Relaxed structures: KGaSiS4

The Ga and Si atoms of KGaSiS4 were arranged in different patterns on the sites that they share. All patterns used one cell of 21 atoms with 6 of these sites, and the atoms and the lattice relaxed.

KGaSiS4 (I-4), I-4 order with 100% unlike pairs, relaxed in HSE06 (VASP):
{"group": "I-4", "cell": {"a": 6.516, "c": 8.324}, "sites": [["Ga", "2c", 0, 0.5, 0.25], ["K", "2a", 0, 0, 0], ["S", "8g", 0.1635, 0.2194, 0.3598], ["Si", "2b", 0, 0, 0.5]]}

KGaSiS4 (I-4), I-4 order with 100% unlike pairs, relaxed in PBEsol (GPAW):
{"group": "I-4", "cell": {"a": 6.499, "c": 8.129}, "sites": [["Ga", "2c", 0, 0.5, 0.25], ["K", "2a", 0, 0, 0], ["S", "8g", 0.1718, 0.2166, 0.3567], ["Si", "2b", 0, 0, 0.5]]}

KGaSiS4 (I-4), I-4 order with 100% unlike pairs, relaxed in r2SCAN (VASP):
{"group": "I-4", "cell": {"a": 6.515, "c": 8.212}, "sites": [["Ga", "2d", 0, 0.5, 0.75], ["K", "2a", 0, 0, 0], ["S", "8g", 0.166, 0.2187, 0.6415], ["Si", "2b", 0, 0, 0.5]]}

KGaSiS4 (C2), relaxed in PBEsol (GPAW):
{"group": "C2", "cell": {"a": 9.217, "b": 25.095, "c": 6.493, "beta": 134.67}, "sites": [["Ga", "2a", 0, 0.1666, 0], ["Ga", "2a", 0, 0.8339, 0], ["Ga", "2b", 0, 0.0825, 0.5], ["K", "2a", 0, 0.004, 0], ["K", "2a", 0, 0.333, 0], ["K", "2a", 0, 0.6627, 0], ["S", "4c", 0.163, 0.4529, 0.3981], ["S", "4c", 0.1651, 0.7867, 0.4152], ["S", "4c", 0.174, 0.1153, 0.4017], ["S", "4c", 0.2219, 0.5418, 0.0539], ["S", "4c", 0.2472, 0.8856, 0.0861], ["S", "4c", 0.2476, 0.2173, 0.08], ["Si", "2a", 0, 0.4992, 0], ["Si", "2b", 0, 0.419, 0.5], ["Si", "2b", 0, 0.7501, 0.5]]}

KGaSiS4 (C2), relaxed in r2SCAN (VASP):
{"group": "C2", "cell": {"a": 9.232, "b": 25.287, "c": 6.505, "beta": 134.66}, "sites": [["Ga", "2a", 0, 0.1665, 0], ["Ga", "2a", 0, 0.8339, 0], ["Ga", "2b", 0, 0.0829, 0.5], ["K", "2a", 0, 0.0039, 0], ["K", "2a", 0, 0.3326, 0], ["K", "2a", 0, 0.6628, 0], ["S", "4c", 0.1589, 0.4532, 0.3949], ["S", "4c", 0.1594, 0.7876, 0.4099], ["S", "4c", 0.1672, 0.1163, 0.3972], ["S", "4c", 0.2236, 0.5414, 0.0612], ["S", "4c", 0.2481, 0.8846, 0.092], ["S", "4c", 0.2484, 0.2165, 0.0864], ["Si", "2a", 0, 0.4992, 0], ["Si", "2b", 0, 0.4186, 0.5], ["Si", "2b", 0, 0.7502, 0.5]]}

KGaSiS4 (I-4), I-4 order with 33% unlike pairs, relaxed in HSE06 (VASP):
{"group": "I-4", "cell": {"a": 6.544, "c": 25.72}, "sites": [["Ga", "2c", 0, 0.5, 0.25], ["Ga", "4e", 0, 0, 0.3332], ["K", "2b", 0, 0, 0.5], ["K", "4e", 0, 0, 0.1711], ["S", "8g", 0.1527, 0.2407, 0.9584], ["S", "8g", 0.1538, 0.2465, 0.6116], ["S", "8g", 0.1672, 0.236, 0.2887], ["Si", "2a", 0, 0, 0], ["Si", "4f", 0, 0.5, 0.5806]]}

KGaSiS4 (I-4), I-4 order with 33% unlike pairs, relaxed in PBEsol (GPAW):
{"group": "I-4", "cell": {"a": 6.539, "c": 25.074}, "sites": [["Ga", "2c", 0, 0.5, 0.25], ["Ga", "4e", 0, 0, 0.3329], ["K", "2b", 0, 0, 0.5], ["K", "4e", 0, 0, 0.1706], ["S", "8g", 0.1593, 0.239, 0.9573], ["S", "8g", 0.161, 0.2442, 0.6111], ["S", "8g", 0.1774, 0.2327, 0.2869], ["Si", "2a", 0, 0, 0], ["Si", "4f", 0, 0.5, 0.5809]]}

KGaSiS4 (I-4), I-4 order with 33% unlike pairs, relaxed in r2SCAN (VASP):
{"group": "I-4", "cell": {"a": 6.549, "c": 25.288}, "sites": [["Ga", "2c", 0, 0.5, 0.25], ["Ga", "4e", 0, 0, 0.3327], ["K", "2b", 0, 0, 0.5], ["K", "4e", 0, 0, 0.1707], ["S", "8g", 0.1554, 0.2392, 0.9576], ["S", "8g", 0.1561, 0.2455, 0.612], ["S", "8g", 0.1701, 0.2349, 0.288], ["Si", "2a", 0, 0, 0], ["Si", "4f", 0, 0.5, 0.5811]]}
